Relaxed structures from a DFT study of interstitial H near the interface of SiO2 on Si(110)

They can include metastable forms and reference structures, such as a clean host or a free molecule. Learned potentials proposed many of the starting structures, and made any amorphous part.

A periodic cell (H7O73Si152, charge +1), relaxed in r2SCAN:
232
Lattice="10.8886 0 0 0 11.5491 0 -0.1241 0.8352 31.0585" pbc="T T T"
Si 1.518 4.098 0.514
Si 1.494 0.317 0.58
Si 7.917 2.158 0.603
Si 7.952 6.077 0.622
Si 1.429 7.898 0.643
Si 2.899 2.199 0.741
Si 2.859 6.047 0.658
Si 2.716 9.868 0.659
Si 6.625 0.206 0.816
Si 6.662 4.13 0.826
Si 6.686 8.033 0.841
Si 8.068 9.924 0.785
Si 9.496 2.2 2.407
Si 0.025 4.113 2.414
Si 9.514 6.036 2.429
Si 0.006 0.297 2.462
Si 10.876 7.955 2.525
Si 3.99 9.882 2.642
Si 9.538 9.906 2.6
Si 5.338 0.249 2.744
Si 4.062 6.041 2.676
Si 4.041 2.203 2.766
Si 5.385 4.116 2.756
Si 5.376 7.991 2.757
Si 8.172 2.199 4.418
Si 8.174 6.032 4.428
Si 1.284 0.286 4.474
Si 1.279 4.124 4.454
Si 2.648 6.038 4.536
Si 1.289 7.954 4.502
Si 2.619 9.895 4.518
Si 8.171 9.898 4.532
Si 6.812 0.27 4.554
Si 2.631 2.206 4.597
Si 6.818 4.118 4.568
Si 6.823 7.966 4.578
Si 10.817 0.287 6.402
Si 9.474 2.209 6.391
Si 10.847 4.123 6.409
Si 4.053 6.033 6.437
Si 9.47 6.029 6.401
Si 10.814 7.948 6.42
Si 4.088 9.895 6.375
Si 5.428 0.291 6.463
Si 4.052 2.208 6.471
Si 5.436 4.12 6.474
Si 5.427 7.949 6.477
Si 9.491 9.894 6.467
Si 2.481 9.894 8.064
Si 1.28 0.332 8.336
Si 8.138 2.198 8.345
Si 1.332 4.121 8.346
Si 1.28 7.907 8.347
Si 6.781 0.266 8.387
Si 2.712 2.205 8.392
Si 6.773 4.12 8.403
Si 2.715 6.037 8.37
Si 8.135 6.044 8.354
Si 6.778 7.973 8.406
Si 8.139 9.893 8.393
H 3.257 9.875 9.456
Si 5.475 0.328 10.344
Si 4.043 2.203 10.336
Si 9.507 2.194 10.272
Si -0.021 4.123 10.278
Si 5.422 4.121 10.329
Si 4.047 6.039 10.319
Si 9.506 6.049 10.278
Si -0.015 7.976 10.322
Si 9.506 9.89 10.309
Si -0.022 11.81 10.305
Si 5.48 7.911 10.371
Si 4.287 9.893 10.668
Si 8.166 2.204 12.214
Si 1.331 4.128 12.215
Si 6.791 4.122 12.248
Si 2.706 6.042 12.246
Si 8.17 6.037 12.221
Si 8.175 9.892 12.249
Si 1.338 11.822 12.243
Si 2.688 2.2 12.253
Si 1.343 7.961 12.267
Si 6.82 7.967 12.315
Si 6.823 11.819 12.271
Si 2.689 9.895 12.379
Si 4.078 2.181 14.147
Si 9.535 2.193 14.119
Si -0.009 4.119 14.148
Si 9.516 6.05 14.144
Si 5.424 4.108 14.17
Si 4.092 6.061 14.152
Si -0.01 7.971 14.209
Si 5.431 7.983 14.237
Si 9.511 9.887 14.188
Si -0.012 11.812 14.178
Si 5.433 11.824 14.174
Si 4.061 9.9 14.299
Si 8.223 2.197 16.049
Si 1.471 4.101 15.979
Si 8.086 6.044 16.007
Si 2.726 6.061 16.048
Si 2.781 2.159 16.09
Si 6.793 4.089 16.08
Si 8.09 9.902 16.071
Si 1.331 11.846 16.124
Si 6.798 11.853 16.082
Si 1.309 7.96 16.18
Si 6.723 7.981 16.215
Si 2.673 9.894 16.229
Si 9.512 5.933 17.83
Si 0.183 4.186 17.881
Si 4.127 2.176 18.037
Si 9.643 2.324 17.955
Si 5.459 4.106 18.039
Si 4.037 5.983 17.988
Si 10.69 7.954 18.03
Si 9.428 9.953 17.977
Si 5.468 11.794 18.026
Si -0.041 11.814 18.063
Si 5.297 7.932 18.179
Si 4.006 9.97 18.201
O 8.588 2.76 19.147
O 8.589 5.513 19.137
H 3.214 2.18 19.219
O 1.011 4.329 19.311
O 3.086 5.956 19.327
O 6.45 11.712 19.342
O 6.372 4.131 19.417
O 8.537 10.076 19.362
O 0.885 11.596 19.405
O 6.108 7.656 19.601
O 3.155 10.282 19.587
Si 7.959 4.14 19.734
Si 1.909 5.327 20.231
Si 0.286 7.917 20.321
Si 7.443 10.84 20.273
Si 1.781 10.656 20.383
O 1.03 6.553 20.811
O 1.07 9.261 20.774
H 9.844 7.946 20.954
Si 6.113 8.176 21.131
O 6.658 9.7 21.107
O 8.309 4.129 21.282
O 8.111 11.879 21.31
O 2.521 4.505 21.462
O 4.625 8.21 21.784
O 1.961 11.466 21.753
O 6.987 7.196 22.095
O 3.126 2.097 22.379
O 4.975 3.984 22.366
Si 3.381 3.686 22.531
Si 8.751 4.604 22.743
Si 7.723 0.834 22.801
O 6.633 2.018 22.789
O 9.203 6.167 22.81
Si 2.107 0.984 22.958
O 9.995 3.726 23.25
Si 8.106 7.271 23.284
O 0.737 1.702 23.434
Si 6.105 3.415 23.394
Si 4.442 8.333 23.392
O 8.418 8.865 23.449
O 9.059 1.277 23.564
O 7.392 4.376 23.615
O 7.032 11.169 23.58
O 3.195 9.27 23.761
Si 10.235 2.294 23.971
O 4.13 6.856 24.001
O 5.817 8.931 24.025
O 2.952 4.056 24.058
Si 7.228 9.712 24.201
O 2.702 11.772 24.261
H 0.348 9.227 24.602
O 0.777 10.085 24.598
O 5.358 3.269 24.835
O 7.822 6.846 24.841
Si 2.377 10.259 24.751
Si 3.91 3.797 25.349
Si 3.618 6.692 25.534
O 10.143 2.532 25.579
O 2.013 6.953 25.625
O 7.584 9.913 25.765
O 10.293 7.16 25.9
O 9.082 4.882 26.122
O 4.013 5.23 26.106
Si 8.816 6.476 26.07
H 6.69 0.712 26.28
O 3.266 2.679 26.305
O 2.841 10.005 26.288
O 4.375 7.845 26.367
Si 9.465 3.435 26.736
Si 0.811 7.023 26.7
Si 6.76 10.889 26.781
O 5.287 10.293 26.957
Si 4.061 9.275 27.057
O 8.12 2.797 27.389
O 8.144 7.036 27.426
O 1.362 1.293 27.557
O 0.88 5.734 27.647
Si 2.64 2.264 27.72
O 1.016 8.284 27.678
O 10.463 3.572 28.009
O 7.459 10.859 28.241
O 9.849 12.015 28.329
O 2.167 3.606 28.506
O 9.676 9.411 28.481
O 3.722 1.461 28.625
Si 0.79 4.45 28.596
O 3.845 8.896 28.621
Si 7.438 3.348 28.75
O 7.357 4.947 28.702
Si 0.526 12.111 28.726
O 5.918 2.823 28.837
Si 7.411 6.546 28.769
Si 0.349 9.166 28.834
O 5.907 7.146 28.856
O 1.099 10.603 28.913
Si 8.922 10.792 28.869
Si 4.751 7.991 29.616
Si 4.796 2.04 29.679
O 8.29 2.906 30.074
O 0.551 4.873 30.143
O 8.291 6.973 30.079
O 0.653 1.327 30.155
O 0.459 8.494 30.301
O 3.758 6.986 30.417
O 5.517 0.876 30.542
O 8.859 10.873 30.482
O 5.496 8.992 30.645
H 3.531 10.701 30.576
O 4.01 3.026 30.698
H 5.574 5.031 30.759

A periodic cell (H7O73Si152, net moment 1 μB), relaxed in r2SCAN:
232
Lattice="10.8886 0 0 0 11.5491 0 -0.1241 0.8352 31.0585" pbc="T T T"
Si 1.508 4.096 0.524
Si 1.481 0.312 0.584
Si 7.909 2.156 0.611
Si 7.944 6.073 0.628
Si 1.415 7.896 0.645
Si 2.707 9.864 0.645
Si 2.887 2.194 0.748
Si 2.847 6.047 0.664
Si 6.617 0.205 0.822
Si 6.651 4.128 0.832
Si 6.677 8.031 0.845
Si 8.059 9.922 0.792
Si 9.485 2.196 2.414
Si 0.014 4.11 2.422
Si 9.502 6.032 2.434
Si -0.004 0.294 2.468
Si 10.867 7.95 2.529
Si 3.976 9.878 2.624
Si 9.528 9.902 2.608
Si 5.327 0.243 2.747
Si 4.048 6.041 2.681
Si 4.028 2.196 2.77
Si 5.365 4.113 2.756
Si 5.364 7.99 2.758
Si 8.151 2.199 4.42
Si 8.155 6.025 4.429
Si 1.275 0.279 4.48
Si 1.272 4.121 4.461
Si 2.639 6.038 4.544
Si 1.28 7.955 4.508
Si 2.618 9.892 4.506
Si 8.161 9.893 4.542
Si 6.798 0.265 4.562
Si 2.619 2.2 4.603
Si 6.798 4.114 4.567
Si 6.809 7.964 4.585
Si 10.806 0.291 6.409
Si 9.459 2.209 6.387
Si 10.835 4.12 6.413
Si 4.047 6.036 6.446
Si 9.457 6.027 6.396
Si 10.803 7.94 6.426
Si 4.057 9.893 6.363
Si 5.415 0.276 6.473
Si 4.046 2.199 6.478
Si 5.424 4.116 6.48
Si 5.414 7.96 6.485
Si 9.487 9.892 6.473
Si 2.454 9.887 8.04
Si 1.276 0.318 8.322
Si 8.133 2.195 8.348
Si 1.334 4.118 8.344
Si 1.274 7.913 8.334
Si 6.772 0.266 8.397
Si 2.703 2.195 8.398
Si 6.772 4.119 8.405
Si 2.706 6.042 8.377
Si 8.128 6.047 8.355
Si 6.768 7.974 8.414
Si 8.133 9.893 8.397
H 3.346 9.886 9.395
Si 4.056 2.199 10.33
Si 9.514 2.195 10.272
Si -0.018 4.126 10.276
Si 5.423 4.125 10.332
Si 4.06 6.051 10.316
Si 9.511 6.052 10.276
Si -0.008 7.975 10.315
Si 9.514 9.892 10.309
Si -0.014 11.812 10.299
Si 5.487 0.325 10.367
Si 5.49 7.923 10.393
Si 4.326 9.901 10.711
Si 2.696 2.2 12.245
Si 8.185 2.211 12.224
Si 1.344 4.133 12.21
Si 6.806 4.126 12.246
Si 8.191 6.036 12.23
Si 2.715 6.051 12.24
Si 8.18 9.895 12.247
Si 1.349 11.817 12.236
Si 1.354 7.974 12.259
Si 6.837 7.96 12.313
Si 6.84 11.833 12.271
Si 2.712 9.899 12.377
Si 4.089 2.183 14.14
Si 9.558 2.203 14.122
Si 9.54 6.05 14.147
Si 4.105 6.069 14.147
Si 0.016 4.123 14.152
Si 5.433 4.113 14.163
Si 0.006 7.977 14.204
Si 5.442 7.992 14.23
Si 9.525 9.892 14.181
Si 0.004 11.816 14.174
Si 5.442 11.824 14.168
Si 4.063 9.904 14.297
Si 8.235 2.2 16.046
Si 1.493 4.105 15.98
Si 8.098 6.049 16.003
Si 2.741 6.068 16.045
Si 2.796 2.161 16.087
Si 6.806 4.094 16.071
Si 8.102 9.907 16.066
Si 1.346 11.847 16.122
Si 6.807 11.857 16.078
Si 1.324 7.967 16.176
Si 6.732 7.986 16.209
Si 2.69 9.898 16.239
Si 9.522 5.935 17.826
Si 9.655 2.327 17.949
Si 0.194 4.189 17.872
Si 4.143 2.18 18.032
Si 5.475 4.111 18.028
Si 4.051 5.987 17.983
Si 10.7 7.957 18.022
Si 9.438 9.959 17.973
Si 5.481 11.797 18.023
Si -0.027 11.818 18.057
Si 5.308 7.939 18.174
Si 4.013 9.976 18.208
O 8.611 5.515 19.145
H 3.234 2.19 19.219
O 8.611 2.761 19.157
O 1.016 4.333 19.312
O 3.106 5.949 19.33
O 6.457 11.714 19.349
O 6.388 4.134 19.41
O 8.551 10.08 19.365
O 0.896 11.601 19.406
O 6.118 7.658 19.602
O 3.173 10.29 19.606
Si 7.974 4.141 19.729
Si 1.918 5.33 20.224
Si 0.296 7.92 20.309
Si 7.453 10.84 20.27
Si 1.788 10.659 20.381
O 1.047 6.56 20.807
O 1.076 9.264 20.772
H 9.858 7.943 20.955
Si 6.119 8.179 21.127
O 6.671 9.7 21.113
O 8.304 4.13 21.285
O 8.117 11.877 21.317
O 2.519 4.507 21.463
O 4.631 8.214 21.785
O 1.954 11.465 21.76
O 6.986 7.197 22.101
O 3.122 2.096 22.384
O 4.973 3.981 22.368
Si 3.377 3.687 22.529
Si 8.747 4.602 22.744
Si 7.722 0.831 22.803
O 6.63 2.013 22.793
O 9.201 6.165 22.819
Si 2.102 0.983 22.961
O 9.99 3.724 23.254
Si 8.104 7.269 23.288
O 0.733 1.701 23.443
Si 6.103 3.412 23.395
Si 4.444 8.334 23.391
O 8.419 8.863 23.458
O 9.055 1.276 23.572
O 7.389 4.372 23.619
O 7.031 11.167 23.584
O 3.196 9.272 23.76
Si 10.23 2.294 23.977
O 4.124 6.858 23.998
O 5.816 8.929 24.031
O 2.949 4.057 24.057
Si 7.227 9.71 24.205
O 2.698 11.772 24.265
H 0.353 9.219 24.596
O 0.776 10.08 24.596
O 5.353 3.266 24.836
O 7.814 6.844 24.845
Si 2.376 10.258 24.751
Si 3.905 3.795 25.349
Si 3.611 6.692 25.531
O 10.136 2.533 25.584
O 2.006 6.951 25.625
O 7.582 9.914 25.769
O 10.285 7.152 25.898
O 9.07 4.879 26.125
O 4.009 5.23 26.103
Si 8.806 6.473 26.074
H 6.68 0.709 26.277
O 3.259 2.678 26.304
O 2.837 10.003 26.288
O 4.37 7.843 26.362
Si 9.456 3.433 26.743
Si 0.803 7.02 26.7
Si 6.755 10.889 26.783
O 5.283 10.288 26.956
Si 4.057 9.271 27.059
O 8.112 2.791 27.393
O 8.136 7.036 27.428
O 1.355 1.293 27.555
O 0.873 5.732 27.645
Si 2.633 2.263 27.721
O 1.003 8.284 27.673
O 10.455 3.574 28.013
O 7.452 10.864 28.243
O 9.841 12.015 28.327
O 2.16 3.607 28.5
O 9.665 9.413 28.477
O 3.717 1.459 28.621
Si 0.783 4.45 28.602
O 3.838 8.889 28.62
O 7.346 4.944 28.688
Si 0.518 12.111 28.726
O 5.906 2.822 28.835
Si 7.427 3.346 28.754
Si 7.401 6.542 28.772
Si 0.338 9.166 28.833
O 5.895 7.141 28.851
O 1.089 10.602 28.901
Si 8.914 10.794 28.874
Si 4.743 7.986 29.622
Si 4.786 2.039 29.684
O 8.279 2.908 30.076
O 0.546 4.873 30.144
O 8.28 6.965 30.08
O 0.646 1.326 30.152
O 0.448 8.492 30.296
O 3.747 6.983 30.418
O 5.51 0.876 30.541
H 3.497 10.7 30.541
O 8.85 10.873 30.484
O 5.494 8.989 30.639
O 3.993 3.024 30.695
H 5.574 5.025 30.753

A periodic cell (H7O73Si152, charge -1), relaxed in r2SCAN:
232
Lattice="10.8886 0 0 0 11.5491 0 -0.1241 0.8352 31.0585" pbc="T T T"
Si 1.526 4.099 0.538
Si 1.508 0.316 0.614
Si 7.93 2.157 0.627
Si 7.966 6.081 0.645
Si 2.874 6.048 0.675
Si 1.44 7.898 0.679
Si 2.731 9.867 0.707
Si 6.631 0.209 0.837
Si 2.91 2.202 0.767
Si 6.677 4.132 0.848
Si 8.075 9.926 0.813
Si 6.692 8.034 0.865
Si 9.509 2.195 2.427
Si 0.032 4.111 2.435
Si 0.023 0.297 2.491
Si 9.525 6.037 2.453
Si 0 7.956 2.558
Si 9.551 9.911 2.621
Si 4.077 6.043 2.687
Si 3.998 9.882 2.695
Si 5.346 0.251 2.764
Si 4.051 2.208 2.79
Si 5.403 4.118 2.781
Si 5.392 7.995 2.782
Si 8.196 2.193 4.447
Si 1.297 0.281 4.51
Si 1.278 4.12 4.48
Si 2.651 6.027 4.535
Si 8.186 6.045 4.455
Si 1.304 7.96 4.539
Si 8.182 9.908 4.549
Si 6.816 0.276 4.578
Si 2.638 2.207 4.622
Si 6.849 4.114 4.588
Si 6.834 7.98 4.61
Si 2.64 9.898 4.583
Si 9.512 2.21 6.417
Si 4.088 6.012 6.395
Si 9.498 6.037 6.421
Si 5.416 0.267 6.478
Si 10.858 0.283 6.461
Si 4.053 2.195 6.504
Si -0.012 4.131 6.46
Si 5.442 4.098 6.473
Si 5.414 7.955 6.501
Si 10.829 7.97 6.465
Si 4.053 9.886 6.476
Si 9.502 9.909 6.484
Si 1.364 0.305 8.376
Si 6.773 0.27 8.401
Si 8.138 2.198 8.35
Si 2.675 2.261 8.405
Si 6.777 4.123 8.408
Si 1.424 4.269 8.35
Si 8.137 6.051 8.357
Si 2.901 6.325 8.383
H 3.899 7.695 8.389
Si 1.289 8.017 8.387
Si 6.768 7.964 8.42
Si 2.693 9.904 8.402
Si 8.13 9.89 8.399
Si 0.001 4.136 10.238
Si -0.021 0.28 10.291
Si 4.05 2.19 10.316
Si 9.517 2.212 10.27
Si 5.426 4.099 10.343
Si 9.502 6.042 10.28
Si 5.412 7.96 10.345
Si 10.845 7.976 10.319
Si 4.053 9.881 10.332
Si 9.504 9.906 10.314
Si 5.405 11.811 10.322
Si 4.087 6.02 10.374
Si 2.679 2.199 12.229
Si 8.152 2.192 12.197
Si 1.319 4.126 12.197
Si 6.799 4.117 12.248
Si 8.143 6.055 12.205
Si 1.337 7.971 12.248
Si 8.158 9.905 12.242
Si 1.331 11.814 12.231
Si 6.784 11.816 12.229
Si 2.694 6.036 12.251
Si 6.79 7.993 12.268
Si 2.7 9.898 12.265
Si 4.066 2.182 14.127
Si 9.523 2.184 14.103
Si -0.029 4.117 14.124
Si 4.083 6.068 14.148
Si 9.501 6.056 14.121
Si 5.416 11.821 14.146
Si 5.411 4.11 14.155
Si -0.018 7.972 14.188
Si 5.423 7.993 14.206
Si 4.038 9.899 14.22
Si 9.504 9.892 14.172
Si -0.015 11.812 14.167
Si 8.208 2.195 16.032
Si 1.456 4.103 15.958
Si 8.075 6.049 15.991
Si 2.716 6.062 16.043
Si 2.77 2.163 16.072
Si 6.784 4.091 16.062
Si 8.08 9.903 16.056
Si 1.328 11.844 16.11
Si 6.78 11.85 16.06
Si 1.301 7.965 16.158
Si 6.706 7.986 16.193
Si 2.674 9.894 16.178
Si 9.499 5.935 17.813
Si 9.631 2.325 17.931
Si 0.172 4.189 17.858
Si 4.119 2.178 18.017
Si 5.456 4.107 18.018
Si 4.028 5.98 17.979
Si 10.68 7.96 18.008
Si 9.416 9.96 17.959
Si -0.048 11.818 18.042
Si 5.456 11.792 18.004
Si 5.287 7.934 18.157
Si 3.99 9.969 18.164
O 8.591 2.756 19.147
O 8.593 5.513 19.14
H 3.219 2.185 19.211
O 0.998 4.335 19.3
O 3.101 5.942 19.343
O 6.426 11.705 19.34
O 6.368 4.13 19.406
O 8.536 10.084 19.36
O 0.855 11.607 19.41
O 6.095 7.662 19.594
O 3.129 10.279 19.556
Si 7.954 4.137 19.715
Si 1.897 5.328 20.216
Si 0.275 7.92 20.293
Si 7.431 10.841 20.257
Si 1.764 10.656 20.359
O 1.026 6.561 20.797
O 1.054 9.264 20.768
H 9.839 7.942 20.944
Si 6.108 8.178 21.117
O 6.662 9.699 21.111
O 8.286 4.122 21.275
O 8.091 11.882 21.306
O 2.486 4.506 21.468
O 1.957 11.459 21.741
O 4.625 8.216 21.787
O 6.977 7.197 22.095
O 3.104 2.098 22.382
O 4.951 3.984 22.363
Si 3.355 3.689 22.526
Si 8.733 4.599 22.729
Si 7.703 0.832 22.793
O 6.609 2.014 22.79
O 9.191 6.16 22.803
Si 2.087 0.975 22.945
O 9.975 3.72 23.245
Si 8.101 7.268 23.277
O 0.712 1.688 23.425
Si 6.085 3.416 23.386
Si 4.445 8.334 23.392
O 8.417 8.863 23.441
O 9.033 1.279 23.567
O 7.374 4.375 23.607
O 7.018 11.166 23.577
O 3.201 9.274 23.766
Si 10.216 2.291 23.969
O 4.123 6.858 24.001
O 5.819 8.923 24.033
O 2.935 4.056 24.058
Si 7.229 9.709 24.195
O 2.683 11.771 24.254
H 0.36 9.206 24.638
O 0.78 10.068 24.611
O 5.343 3.272 24.83
O 7.829 6.847 24.84
Si 2.379 10.259 24.757
Si 3.895 3.796 25.348
Si 3.612 6.696 25.535
O 10.133 2.534 25.576
O 2.008 6.961 25.629
O 7.603 9.914 25.754
O 10.294 7.163 25.909
O 9.085 4.884 26.124
O 4.002 5.231 26.102
Si 8.815 6.479 26.077
H 6.714 0.708 26.279
O 3.258 2.676 26.303
O 2.856 10.014 26.29
O 4.374 7.847 26.364
Si 9.467 3.437 26.745
Si 0.811 7.027 26.714
Si 6.783 10.885 26.778
O 5.306 10.29 26.936
Si 4.076 9.28 27.06
O 8.127 2.798 27.401
O 8.142 7.04 27.429
O 1.369 1.295 27.572
O 0.883 5.734 27.65
Si 2.648 2.265 27.731
O 1.022 8.286 27.688
O 10.476 3.575 28.007
O 7.48 10.85 28.234
O 9.863 12.013 28.346
O 2.178 3.615 28.5
O 9.692 9.412 28.495
O 3.74 1.468 28.622
Si 0.799 4.453 28.611
O 3.868 8.908 28.621
O 7.371 4.95 28.692
O 5.921 2.833 28.839
Si 7.444 3.352 28.768
Si 7.414 6.549 28.783
O 5.905 7.142 28.848
Si 0.541 12.111 28.75
Si 0.365 9.168 28.857
O 1.117 10.603 28.91
Si 8.935 10.79 28.889
Si 4.761 7.994 29.628
Si 4.805 2.047 29.694
O 8.296 2.909 30.084
O 8.291 6.978 30.086
O 0.675 1.323 30.173
O 0.564 4.874 30.151
O 0.48 8.499 30.318
O 3.751 6.996 30.407
O 5.535 0.884 30.543
O 8.855 10.872 30.492
O 5.522 8.989 30.642
H 3.539 10.698 30.615
O 4.007 3.029 30.698
H 5.601 5.032 30.768

A periodic cell (H7O73Si152, charge +1), relaxed in HSE06:
232
Lattice="10.8886 0 0 0 11.5491 0 -0.1241 0.8352 31.0585" pbc="T T T"
Si 1.544 4.093 0.522
Si 1.524 0.315 0.619
Si 7.939 2.164 0.632
Si 7.97 6.081 0.637
Si 2.882 6.044 0.672
Si 1.455 7.895 0.674
Si 2.74 9.865 0.701
Si 6.638 0.215 0.835
Si 2.926 2.2 0.767
Si 8.073 9.928 0.803
Si 6.685 4.134 0.854
Si 6.697 8.033 0.855
Si 9.525 2.207 2.425
Si 0.053 4.115 2.42
Si 9.541 6.031 2.437
Si 0.025 0.299 2.489
Si 0.006 7.954 2.547
Si 9.561 9.907 2.608
Si 4.081 6.035 2.695
Si 4.015 9.883 2.683
Si 5.357 0.257 2.764
Si 4.066 2.211 2.79
Si 5.416 4.12 2.786
Si 5.393 7.984 2.772
Si 8.218 2.212 4.436
Si 8.222 6.021 4.441
Si 1.292 0.302 4.506
Si 6.868 0.287 4.539
Si 1.287 4.125 4.47
Si 2.663 6.033 4.549
Si 1.297 7.94 4.532
Si 2.597 9.895 4.53
Si 8.204 9.897 4.542
Si 2.645 2.214 4.611
Si 6.847 4.119 4.598
Si 6.878 7.95 4.56
Si 4.276 9.894 6.158
Si 5.496 0.334 6.443
Si 10.846 0.272 6.446
Si 9.499 2.199 6.422
Si 10.856 4.124 6.425
Si 4.057 6.032 6.45
Si 9.496 6.043 6.429
Si 4.056 2.208 6.484
Si 5.444 4.12 6.49
Si 5.496 7.907 6.455
Si 10.846 7.966 6.463
Si 9.504 9.895 6.489
H 3.641 9.895 7.617
Si 1.296 0.331 8.389
Si 6.775 0.264 8.411
Si 2.72 2.208 8.413
Si 8.132 2.197 8.356
Si 1.338 4.121 8.353
Si 6.773 4.121 8.417
Si 2.724 6.033 8.392
Si 8.129 6.048 8.36
Si 1.296 7.905 8.402
Si 6.772 7.977 8.428
Si 8.137 9.894 8.401
Si 2.486 9.894 8.714
Si 5.407 0.279 10.33
Si 10.841 0.277 10.329
Si 4.051 2.202 10.344
Si 9.487 2.204 10.284
Si -0.028 4.124 10.28
Si 5.418 4.121 10.338
Si 4.054 6.04 10.329
Si 9.484 6.038 10.287
Si 10.846 7.958 10.347
Si 9.498 9.89 10.317
Si 5.412 7.962 10.356
Si 4.064 9.893 10.45
Si 2.67 2.197 12.244
Si 8.129 2.194 12.208
Si 1.32 4.129 12.213
Si 2.69 6.047 12.241
Si 8.134 6.047 12.214
Si 8.149 9.891 12.243
Si 6.782 11.806 12.239
Si 6.776 4.122 12.252
Si 1.325 7.965 12.276
Si 6.779 7.979 12.283
Si 2.674 9.895 12.342
Si 1.32 11.817 12.253
Si 4.062 2.178 14.131
Si 9.512 2.19 14.103
Si -0.036 4.12 14.132
Si 4.075 6.065 14.142
Si 9.491 6.054 14.127
Si 5.399 4.109 14.16
Si -0.033 7.969 14.205
Si 5.411 7.988 14.218
Si 9.491 9.886 14.176
Si -0.036 11.813 14.175
Si 5.41 11.819 14.153
Si 4.036 9.899 14.264
Si 8.203 2.196 16.03
Si 1.455 4.101 15.956
Si 8.062 6.047 15.985
Si 2.706 6.063 16.034
Si 2.764 2.159 16.069
Si 6.779 4.089 16.056
Si 8.069 9.901 16.054
Si 1.318 11.845 16.107
Si 6.779 11.851 16.058
Si 1.289 7.961 16.168
Si 6.699 7.982 16.198
Si 2.655 9.893 16.196
Si 9.494 5.932 17.801
Si 9.632 2.327 17.927
Si 0.169 4.19 17.858
Si 4.117 2.175 18.007
Si 5.45 4.101 18.009
Si 4.026 5.975 17.97
Si 10.664 7.956 18.01
Si 9.411 9.961 17.956
Si -0.054 11.818 18.04
Si 5.45 11.79 18.001
Si 5.272 7.933 18.165
Si 3.982 9.972 18.172
O 8.586 2.758 19.123
O 8.573 5.505 19.104
H 3.208 2.184 19.189
O 0.994 4.335 19.287
O 3.089 5.924 19.313
O 8.53 10.097 19.343
O 6.424 11.698 19.319
O 6.366 4.119 19.383
O 0.86 11.605 19.388
O 6.077 7.667 19.59
O 3.126 10.293 19.551
Si 7.95 4.134 19.702
Si 1.897 5.321 20.21
Si 0.277 7.917 20.295
Si 7.427 10.845 20.252
Si 1.759 10.663 20.355
O 1.055 9.265 20.737
O 1.034 6.561 20.776
H 9.844 7.939 20.944
Si 6.108 8.18 21.12
O 6.66 9.698 21.088
O 8.298 4.128 21.25
O 8.081 11.888 21.293
O 2.489 4.503 21.454
O 1.932 11.46 21.734
O 4.63 8.219 21.788
O 6.984 7.204 22.086
O 4.94 3.96 22.347
O 3.076 2.094 22.358
Si 3.347 3.676 22.517
Si 8.724 4.597 22.714
Si 7.699 0.827 22.788
O 6.61 2.008 22.786
O 9.184 6.156 22.791
Si 2.069 0.975 22.94
O 9.953 3.711 23.237
Si 8.102 7.265 23.275
O 0.699 1.686 23.421
Si 6.078 3.409 23.372
Si 4.451 8.338 23.394
O 8.42 8.857 23.441
O 9.029 1.266 23.561
O 7.356 4.381 23.573
O 7.017 11.155 23.56
O 3.218 9.288 23.763
Si 10.203 2.285 23.961
O 2.936 4.044 24.047
O 4.115 6.869 24.002
O 5.83 8.913 24.031
Si 7.235 9.706 24.189
O 2.676 11.777 24.244
H 0.394 9.188 24.592
O 0.798 10.055 24.624
O 5.344 3.271 24.818
O 7.844 6.842 24.838
Si 2.393 10.265 24.753
Si 3.899 3.796 25.334
Si 3.612 6.696 25.533
O 10.122 2.531 25.569
O 2.011 6.958 25.642
O 7.605 9.924 25.744
O 10.3 7.149 25.931
O 9.077 4.88 26.131
O 4.005 5.229 26.086
Si 8.821 6.473 26.077
H 6.69 0.711 26.274
O 3.266 2.683 26.303
O 2.883 10.023 26.284
O 4.374 7.837 26.373
Si 9.476 3.438 26.739
Si 0.819 7.03 26.724
Si 6.786 10.888 26.77
O 5.327 10.27 26.969
Si 4.087 9.273 27.058
O 8.148 2.802 27.424
O 8.143 7.029 27.431
O 1.396 1.29 27.598
Si 2.666 2.273 27.728
O 0.905 5.755 27.684
O 1.024 8.294 27.696
O 10.497 3.585 27.99
O 7.504 10.87 28.219
O 9.888 12.016 28.369
O 2.192 3.615 28.506
O 9.703 9.417 28.522
O 3.764 1.487 28.625
Si 0.815 4.454 28.602
O 3.875 8.896 28.624
O 7.387 4.952 28.736
Si 7.471 3.357 28.783
Si 7.426 6.548 28.784
Si 0.563 12.107 28.764
O 5.953 2.837 28.876
O 5.92 7.136 28.873
Si 0.375 9.171 28.863
O 1.131 10.601 28.948
Si 8.946 10.799 28.885
Si 4.771 7.993 29.625
Si 4.822 2.054 29.697
O 8.318 2.919 30.109
O 8.299 6.982 30.096
O 0.692 1.314 30.195
O 0.579 4.853 30.156
O 0.494 8.5 30.329
O 3.776 6.999 30.434
O 8.84 10.88 30.492
O 5.534 0.889 30.562
H 3.568 10.7 30.63
O 4.025 3.025 30.718
O 5.522 8.987 30.653
H 5.589 5.028 30.793
